Relaxed structures: P63/mmc Tb(10-11) on Fm-3m NaH(100)

3 cells of Tb(10-11) on 6 of NaH(100), with [2-1-1-3] along [011]; the film is strained by +1.1% and −4.5% in the plane and +1.2% along its normal. The learned potential PET-MAD placed the film on the substrate, for up to three pairs of terminations. DFT then relaxed up to 6 Å on each side of the interface, with the rest of the substrate held and the rest of the film rigid, and the same atoms of each slab alone.

The interface (H48Na48Tb30), relaxed in r2SCAN+rVV10:
126
Lattice="-6.7302 0 0 -3.3651 -10.0954 0 0 0 44.8" pbc="T T F"
H -6.732 -10.091 7.033
H -3.367 -10.091 7.033
H -6.732 -6.726 7.033
H -3.367 -6.726 7.033
H -6.732 -3.361 7.033
H -3.367 -3.361 7.033
Na -8.41 -8.413 7.054
Na -5.045 -8.413 7.054
Na -8.41 -5.048 7.054
Na -5.045 -5.048 7.054
Na -5.045 -1.682 7.054
Na -1.68 -1.682 7.054
Na -10.085 -10.089 9.422
Na -6.72 -10.089 9.422
H -8.41 -8.406 9.428
H -5.045 -8.406 9.428
Na -6.72 -6.723 9.422
Na -3.355 -6.723 9.422
H -5.045 -5.041 9.428
H -1.68 -5.041 9.428
Na -6.72 -3.358 9.422
Na -3.355 -3.358 9.422
H -5.045 -1.676 9.428
H -1.68 -1.676 9.428
Na -8.413 -8.413 11.796
Na -5.048 -8.413 11.796
H -6.73 -6.73 11.796
H -3.365 -6.73 11.796
Na -5.048 -5.048 11.796
Na -1.683 -5.048 11.796
H -6.73 -3.365 11.796
H -3.365 -3.365 11.796
Na -5.048 -1.683 11.796
Na -1.683 -1.683 11.796
H -3.365 0 11.796
H 0 0 11.796
H -8.413 -8.413 14.176
H -5.048 -8.413 14.176
Na -6.73 -6.73 14.176
Na -3.365 -6.73 14.176
H -5.048 -5.048 14.176
H -1.683 -5.048 14.176
Na -6.73 -3.365 14.176
Na -3.365 -3.365 14.176
H -5.048 -1.683 14.176
H -1.683 -1.683 14.176
Na -3.365 0 14.176
Na 0 0 14.176
Na -8.413 -8.413 16.555
Na -5.048 -8.413 16.555
H -6.73 -6.73 16.555
H -3.365 -6.73 16.555
Na -5.048 -5.048 16.555
Na -1.683 -5.048 16.555
H -6.73 -3.365 16.555
H -3.365 -3.365 16.555
Na -5.048 -1.683 16.555
Na -1.683 -1.683 16.555
H -3.365 0 16.555
H 0 0 16.555
H -8.413 -8.413 18.935
H -5.048 -8.413 18.935
Na -6.73 -6.73 18.935
Na -3.365 -6.73 18.935
H -5.048 -5.048 18.935
H -1.683 -5.048 18.935
Na -6.73 -3.365 18.935
Na -3.365 -3.365 18.935
H -5.048 -1.683 18.935
H -1.683 -1.683 18.935
Na -3.365 0 18.935
Na 0 0 18.935
H -6.778 -10.081 21.32
Na -8.46 -8.431 21.331
H -6.696 -6.745 21.322
Na -8.367 -5.062 21.323
Na -5.015 -5.035 21.269
H -6.743 -3.362 21.324
H -3.321 -3.381 21.292
Na -5.062 -1.713 21.266
Na -5.011 -8.4 21.358
H -3.33 -6.71 21.372
Na -1.707 -1.661 21.352
H -0.022 -0.027 21.382
Na -6.871 -9.979 23.631
Na -6.688 -6.829 23.624
Na -3.222 -3.46 23.687
Na -6.712 -3.341 23.786
Na -3.537 -10.084 23.925
H -8.466 -8.481 23.9
H -5.034 -8.318 23.894
Na -3.185 -6.757 23.884
H -8.134 -5.15 23.906
H -2.007 -1.545 23.858
H -5.697 -6.024 25.472
H -4.584 -0.693 25.543
Tb -2.574 -1.447 26.221
Tb -5.154 -7.973 26.345
Tb -7.624 -5.29 26.376
Tb -8.377 -8.882 26.546
Tb -4.291 -4.724 26.668
Tb -5.979 -1.958 26.848
Tb -2.948 -6.703 29.005
Tb -1.898 -3.339 29.038
Tb -4.157 -9.983 29.051
Tb -6.441 -7.414 29.424
Tb -4.154 -0.721 29.428
Tb -5.394 -4.145 29.614
Tb -8.869 -8.704 31.808
Tb -7.748 -5.339 31.808
Tb -6.626 -1.974 31.808
Tb -5.551 -9.584 32.247
Tb -4.429 -6.219 32.247
Tb -3.307 -2.854 32.247
Tb -6.848 -7.432 34.637
Tb -5.726 -4.067 34.637
Tb -4.605 -0.702 34.637
Tb -3.532 -8.295 35.089
Tb -2.41 -4.929 35.089
Tb -1.288 -1.564 35.089
Tb -5.994 -9.539 37.312
Tb -4.872 -6.174 37.312
Tb -3.751 -2.809 37.312
Tb -8.272 -6.96 37.741
Tb -7.15 -3.595 37.741
Tb -6.029 -0.23 37.741

The strained slab of P63/mmc Tb(10-11) alone (Tb30), relaxed in r2SCAN+rVV10:
30
Lattice="-6.7302 0 0 -3.3651 -10.0954 0 0 0 25.6" pbc="T T F"
Tb -5.072 -7.996 7.17
Tb -3.961 -4.626 7.177
Tb -2.832 -1.263 7.166
Tb -8.416 -8.766 7.566
Tb -7.298 -5.401 7.557
Tb -6.177 -2.032 7.566
Tb -4.14 -10.021 9.792
Tb -3.016 -6.656 9.789
Tb -1.896 -3.293 9.787
Tb -6.442 -7.51 10.231
Tb -5.327 -4.146 10.236
Tb -4.2 -0.782 10.23
Tb -8.863 -8.725 12.584
Tb -7.741 -5.36 12.584
Tb -6.62 -1.994 12.584
Tb -5.544 -9.604 13.023
Tb -4.423 -6.239 13.023
Tb -3.301 -2.874 13.023
Tb -6.842 -7.452 15.412
Tb -5.72 -4.087 15.412
Tb -4.598 -0.722 15.412
Tb -3.525 -8.315 15.864
Tb -2.404 -4.95 15.864
Tb -1.282 -1.585 15.864
Tb -5.988 -9.559 18.088
Tb -4.866 -6.194 18.088
Tb -3.744 -2.829 18.088
Tb -8.265 -6.98 18.517
Tb -7.144 -3.615 18.517
Tb -6.022 -0.25 18.517
